Relaxed structures: KCa4AsO3

In KCa4AsO3, every K atom was replaced by Na, Rb or Cs. Each began in the structure of KCa4AsO3, and the atoms and the lattice relaxed within its symmetry.

KCa4AsO3 (P-6m2), unstable to distortion according to a learned potential, relaxed in r2SCAN (VASP):
{"group": "P-6m2", "cell": {"a": 7.402, "c": 4.548}, "sites": [["As", "1f", "2/3", "1/3", 0.5], ["Ca", "1c", "1/3", "2/3", 0], ["Ca", "3j", 0.3595, 0.1798, 0], ["K", "1b", 0, 0, 0.5], ["O", "3j", 0.1583, 0.3165, 0]]}

NaCa4AsO3 (P-6m2), unstable to distortion according to a learned potential, relaxed in PBE (GPAW):
{"group": "P-6m2", "cell": {"a": 7.43, "c": 4.473}, "sites": [["As", "1f", "2/3", "1/3", 0.5], ["Ca", "1c", "1/3", "2/3", 0], ["Ca", "3j", 0.3573, 0.1787, 0], ["Na", "1b", 0, 0, 0.5], ["O", "3j", 0.1582, 0.3163, 0]]}

CsCa4AsO3 (P-6m2), relaxed in PBE (GPAW):
{"group": "P-6m2", "cell": {"a": 7.446, "c": 4.849}, "sites": [["As", "1f", "2/3", "1/3", 0.5], ["Ca", "1c", "1/3", "2/3", 0], ["Ca", "3j", 0.3587, 0.1794, 0], ["Cs", "1b", 0, 0, 0.5], ["O", "3j", 0.16, 0.3201, 0]]}

RbCa4AsO3 (P-6m2), held on the lattice of KCa4AsO3, relaxed in r2SCAN (VASP):
{"group": "P-6m2", "cell": {"a": 7.402, "c": 4.548}, "sites": [["As", "1f", "2/3", "1/3", 0.5], ["Ca", "1c", "1/3", "2/3", 0], ["Ca", "3j", 0.3601, 0.18, 0], ["O", "3j", 0.1589, 0.3179, 0], ["Rb", "1b", 0, 0, 0.5]]}

RbCa4AsO3 (P-6m2), held on the lattice of KCa4AsO3, relaxed in PBE (GPAW):
{"group": "P-6m2", "cell": {"a": 7.427, "c": 4.625}, "sites": [["As", "1f", "2/3", "1/3", 0.5], ["Ca", "1c", "1/3", "2/3", 0], ["Ca", "3j", 0.3595, 0.1798, 0], ["O", "3j", 0.1592, 0.3185, 0], ["Rb", "1b", 0, 0, 0.5]]}
